Relaxed structures from a DFT study of interstitial H next to interstitial O in InGaZnO4 (P2/m); Ga and Zn ordered in rows

They can include metastable forms, forms that only their symmetry keeps from distorting, and reference structures, such as a clean host or a free molecule. Many lattices were held, and may come from another functional. Learned potentials proposed many of the starting structures, and made any amorphous part.

A supercell with the defect (12 Ga, 1 H, 12 In, 49 O and 12 Zn atoms, charge -1), relaxed in r2SCAN:
86
Lattice="1.6403 4.7527 -8.5799 1.5974 -6.6892 -8.6074 -9.9304 5.6838 -0.0275" pbc="T T T"
Ga -1.738 0.916 -17.183
O -0.108 -0.024 -16.987
O -1.754 0.88 -15.009
O -6.688 3.702 -14.98
Zn -0.034 0.03 -14.603
Ga -5.16 2.72 -14.553
O -3.374 -0.003 -12.781
O -6.653 5.614 -12.828
O 1.604 -2.854 -12.661
O -5.035 2.789 -12.692
O -0.034 -0.018 -12.626
O -1.698 2.811 -12.616
In -5.021 0.895 -11.6
In -1.709 0.926 -11.592
In 1.624 0.915 -11.639
In -6.682 3.756 -11.631
In -0.039 -1.918 -11.535
In -3.343 3.784 -11.501
O -0.068 -3.878 -10.659
O -1.732 -0.977 -10.587
O -3.39 1.853 -10.575
O -5.057 4.736 -10.646
O -6.652 7.448 -10.648
O -4.935 -0.954 -10.514
O 1.661 -0.949 -10.523
O -6.705 1.839 -10.528
O -0.026 1.881 -10.485
O -1.626 4.783 -10.543
Zn -0.015 -3.872 -8.675
Zn -5.016 4.786 -8.66
Ga -5.096 -1.046 -8.553
Zn -1.633 -1.038 -8.57
Ga -6.675 1.848 -8.595
Zn -3.365 1.96 -8.566
Ga -8.286 4.689 -8.592
Zn 1.592 4.715 -8.628
Ga -1.683 4.786 -8.592
Zn -6.687 7.542 -8.65
O 0.098 -1.968 -8.493
Ga -0.071 1.855 -8.537
O -3.301 3.935 -8.497
O -3.415 -1.966 -8.358
O -5.072 0.876 -8.365
O 1.548 0.88 -8.351
O -6.665 3.728 -8.415
O -8.258 0.885 -8.261
O -1.683 0.93 -8.259
O -0.12 3.748 -8.348
O -4.954 6.709 -8.236
O -5.366 -1.198 -6.628
O -3.246 2.219 -6.463
O -8.266 4.65 -6.477
O -1.346 -1.065 -6.446
O -0.089 1.837 -6.412
O -6.707 1.861 -6.424
O -1.711 4.817 -6.447
O 0.061 -3.822 -6.316
O -4.935 4.827 -6.318
O -6.669 7.587 -6.344
Ga -8.278 0.852 -6.172
Zn -5.018 0.936 -6.171
Ga -1.753 0.886 -6.184
Zn -3.338 -1.96 -6.136
Ga -4.991 6.705 -6.113
Ga 0.13 -1.979 -6.002
Zn -6.585 3.779 -5.996
Zn -0.097 3.766 -6.034
Ga -3.302 3.958 -6.032
Zn -8.359 6.561 -6.009
O -3.394 -0.058 -5.864
H -3.46 -0.042 -4.907
O -1.661 0.955 -4.208
O 0.051 -1.926 -4.097
O -4.973 0.935 -4.064
O -3.303 3.864 -4.122
O -6.624 3.831 -4.024
O -8.243 6.595 -4.031
In -1.663 -0.979 -3.075
In -6.635 1.871 -3.119
In -3.316 1.918 -3.066
In -0.014 1.89 -3.103
In -4.959 4.77 -3.021
In -8.271 4.725 -2.812
O -0.11 0.026 -2.042
O -4.973 2.844 -1.929
O -8.296 4.712 -0.207

A supercell with the defect (12 Ga, 1 H, 12 In, 49 O and 12 Zn atoms, charge -1), relaxed in HSE06:
86
Lattice="1.6403 4.7527 -8.5799 1.5974 -6.6892 -8.6074 -9.9304 5.6838 -0.0275" pbc="T T T"
O -0.118 -0.032 -16.993
O -1.763 0.877 -14.999
O -6.678 3.712 -14.966
Zn -0.037 0.026 -14.597
Ga -5.152 2.725 -14.551
O -3.376 -0.006 -12.77
O -6.655 5.617 -12.82
O 1.603 -2.857 -12.65
O -5.039 2.786 -12.692
O -0.034 -0.015 -12.614
O -1.695 2.815 -12.604
In -5.021 0.895 -11.599
In -1.709 0.927 -11.594
In 1.623 0.916 -11.637
In -6.682 3.756 -11.637
In -0.04 -1.917 -11.541
In -3.341 3.783 -11.506
O -0.069 -3.877 -10.672
O -5.055 4.731 -10.661
O -6.652 7.458 -10.663
O -1.731 -0.976 -10.599
O -3.39 1.855 -10.588
O -4.944 -0.957 -10.52
O 1.661 -0.95 -10.534
O -6.703 1.841 -10.536
O -0.026 1.881 -10.489
O -1.627 4.782 -10.548
Zn -0.02 -3.869 -8.685
Zn -5.015 4.779 -8.67
Zn -6.683 7.542 -8.66
Ga -5.101 -1.049 -8.553
Zn -1.637 -1.035 -8.573
Ga -6.68 1.847 -8.606
Zn -3.363 1.957 -8.569
Ga -8.292 4.686 -8.602
Zn 1.594 4.721 -8.636
Ga -1.688 4.781 -8.596
Ga -3.341 7.598 -8.584
O 0.099 -1.965 -8.503
Ga -0.07 1.855 -8.543
O -3.297 3.933 -8.504
O -3.425 -1.978 -8.366
O -5.085 0.874 -8.37
O 1.545 0.874 -8.361
O -6.677 3.723 -8.422
O -0.124 3.748 -8.355
O -8.258 0.893 -8.266
O -1.674 0.936 -8.26
O -4.95 6.704 -8.244
O -5.364 -1.196 -6.625
O -3.245 2.224 -6.461
O -8.276 4.645 -6.47
O -1.341 -1.065 -6.448
O -0.091 1.836 -6.409
O -6.711 1.858 -6.416
O -1.72 4.81 -6.438
O 0.066 -3.817 -6.306
O -4.928 4.83 -6.307
O -6.657 7.593 -6.332
Ga -8.277 0.86 -6.163
Zn -5.017 0.932 -6.169
Ga -1.749 0.888 -6.181
Zn -3.341 -1.956 -6.135
Ga -4.988 6.702 -6.101
Ga 0.125 -1.977 -5.993
Zn -6.588 3.779 -5.99
Zn -0.093 3.769 -6.029
Ga -3.303 3.953 -6.019
Zn -8.354 6.562 -6.007
O -3.385 -0.052 -5.858
H -3.448 -0.036 -4.904
O -1.661 0.954 -4.2
O 0.041 -1.928 -4.094
O -4.969 0.935 -4.053
O -3.308 3.86 -4.113
O -6.618 3.827 -4.014
O -8.245 6.601 -4.024
In -1.663 -0.978 -3.069
In -6.634 1.869 -3.118
In -3.316 1.915 -3.064
In -0.016 1.89 -3.102
In -4.961 4.769 -3.015
In -8.268 4.726 -2.828
O -0.1 0.021 -2.055
O -4.971 2.843 -1.934
O -8.294 4.714 -0.19

A supercell with the defect (12 Ga, 1 H, 12 In, 49 O and 12 Zn atoms, charge -1), relaxed in PBEsol:
86
Lattice="1.6403 4.7527 -8.5799 1.5974 -6.6892 -8.6074 -9.9304 5.6838 -0.0275" pbc="T T T"
Ga -1.738 0.916 -17.184
O -0.104 -0.022 -16.984
O -1.753 0.881 -15.013
O -6.686 3.702 -14.987
Zn -0.035 0.029 -14.605
Ga -5.158 2.721 -14.554
O -3.371 0.001 -12.777
O -6.649 5.611 -12.824
O 1.608 -2.856 -12.666
O -5.032 2.791 -12.692
O -0.038 -0.015 -12.631
O -1.699 2.808 -12.619
In -0.04 -1.918 -11.557
In -5.02 0.897 -11.6
In -1.708 0.926 -11.585
In 1.623 0.916 -11.646
In -6.681 3.756 -11.628
In -3.341 3.783 -11.509
O -0.067 -3.872 -10.659
O -1.726 -0.981 -10.585
O -3.389 1.858 -10.568
O -5.052 4.733 -10.642
O -6.653 7.443 -10.646
O -4.929 -0.953 -10.517
O 1.652 -0.952 -10.526
O -6.705 1.84 -10.53
O -0.024 1.881 -10.486
O -1.629 4.78 -10.542
Zn -0.013 -3.87 -8.681
Zn -5.016 4.787 -8.66
Ga -5.095 -1.047 -8.558
Zn -1.631 -1.039 -8.572
Ga -6.675 1.85 -8.596
Zn -3.362 1.963 -8.565
Ga -8.287 4.69 -8.596
Zn 1.594 4.717 -8.627
Ga -1.681 4.787 -8.592
Zn -6.687 7.544 -8.649
O 0.099 -1.971 -8.462
Ga -0.07 1.854 -8.539
O -3.302 3.94 -8.464
O -3.411 -1.965 -8.359
O -5.071 0.878 -8.366
O -6.665 3.731 -8.416
O -8.261 0.886 -8.262
O -1.683 0.928 -8.26
O 1.551 0.881 -8.349
O -0.116 3.749 -8.342
O -4.956 6.708 -8.236
O -5.365 -1.198 -6.635
O -3.258 2.212 -6.466
O -8.264 4.655 -6.473
O -1.358 -1.072 -6.446
O -0.088 1.835 -6.411
O -6.705 1.865 -6.427
O -1.704 4.817 -6.442
O 0.06 -3.827 -6.312
O -4.944 4.828 -6.316
O -6.672 7.588 -6.348
Ga -8.277 0.853 -6.168
Zn -5.018 0.939 -6.178
Ga -1.755 0.884 -6.181
Zn -3.334 -1.96 -6.137
Ga -3.305 3.957 -6.053
Ga -4.991 6.706 -6.109
Ga 0.129 -1.98 -6.015
Zn -6.589 3.779 -5.988
Zn -0.093 3.763 -6.036
Zn -8.359 6.561 -6.004
O -3.398 -0.061 -5.853
H -3.474 -0.031 -4.88
O -1.662 0.956 -4.204
O 0.052 -1.924 -4.102
O -4.969 0.932 -4.068
O -3.304 3.861 -4.132
O -6.625 3.829 -4.021
O -8.243 6.593 -4.03
In -1.662 -0.98 -3.08
In -6.632 1.869 -3.116
In -3.316 1.919 -3.066
In -0.013 1.89 -3.102
In -4.956 4.769 -3.027
In -8.271 4.723 -2.805
O -0.113 0.027 -2.04
O -4.972 2.843 -1.931
O -8.296 4.712 -0.228

A supercell with the defect (12 Ga, 1 H, 12 In, 49 O and 12 Zn atoms, charge -1), relaxed in RPBE:
86
Lattice="1.6403 4.7527 -8.5799 1.5974 -6.6892 -8.6074 -9.9304 5.6838 -0.0275" pbc="T T T"
Ga -1.738 0.917 -17.191
O -0.103 -0.018 -16.991
O -1.754 0.871 -15.012
O -6.691 3.694 -14.992
Zn -0.032 0.037 -14.607
Ga -5.162 2.719 -14.554
O -3.372 0.007 -12.776
O -6.648 5.605 -12.822
O 1.616 -2.853 -12.666
O -5.027 2.794 -12.692
O -0.042 -0.014 -12.634
O -1.701 2.796 -12.629
In 1.622 0.918 -11.654
In -0.039 -1.919 -11.566
In -5.019 0.898 -11.593
In -1.709 0.923 -11.576
In -6.679 3.757 -11.616
In -3.341 3.784 -11.527
O -0.068 -3.871 -10.66
O -1.724 -0.986 -10.579
O -3.388 1.866 -10.562
O -5.045 4.733 -10.636
O -1.632 4.779 -10.552
O -6.659 7.433 -10.636
O 1.646 -0.95 -10.522
O -4.916 -0.95 -10.511
O -6.707 1.837 -10.528
O -0.023 1.885 -10.494
Zn -0.009 -3.878 -8.682
Zn -5.021 4.796 -8.655
Ga -5.09 -1.044 -8.553
Zn -1.628 -1.047 -8.569
Ga -6.675 1.849 -8.594
Zn -3.367 1.969 -8.562
Ga -8.283 4.691 -8.595
Zn 1.588 4.71 -8.62
Ga -1.677 4.791 -8.603
Zn -6.698 7.545 -8.635
Ga -0.076 1.851 -8.549
O -3.407 -1.964 -8.362
O 0.105 -1.976 -8.442
O -5.067 0.881 -8.371
O 1.542 0.881 -8.35
O -6.66 3.729 -8.424
O -3.3 3.949 -8.441
O -8.257 0.88 -8.268
O -1.689 0.924 -8.273
O -0.122 3.743 -8.35
O -4.958 6.717 -8.244
O -5.364 -1.198 -6.626
O -3.263 2.211 -6.451
O -8.251 4.658 -6.474
O -1.358 -1.077 -6.429
O -0.091 1.833 -6.406
O -6.714 1.868 -6.422
O -1.693 4.825 -6.44
O -6.681 7.586 -6.351
O 0.064 -3.833 -6.308
O -4.95 4.835 -6.316
Ga -8.276 0.844 -6.165
Zn -5.022 0.95 -6.17
Ga -1.753 0.886 -6.182
Zn -3.326 -1.972 -6.134
Ga -3.301 3.969 -6.075
Ga -4.997 6.712 -6.105
Ga 0.142 -1.982 -6.026
Zn -6.581 3.778 -5.98
Zn -0.099 3.759 -6.033
Zn -8.366 6.557 -5.994
O -3.399 -0.063 -5.845
H -3.462 -0.039 -4.882
O -1.655 0.962 -4.208
O 0.068 -1.917 -4.106
O -4.982 0.941 -4.078
O -3.301 3.866 -4.144
O -6.634 3.836 -4.016
O -8.236 6.588 -4.024
In -1.659 -0.981 -3.099
In -6.636 1.873 -3.112
In -3.317 1.922 -3.08
In -0.009 1.892 -3.101
In -4.953 4.769 -3.035
In -8.272 4.724 -2.787
O -0.125 0.03 -2.035
O -4.971 2.842 -1.936
O -8.292 4.716 -0.238
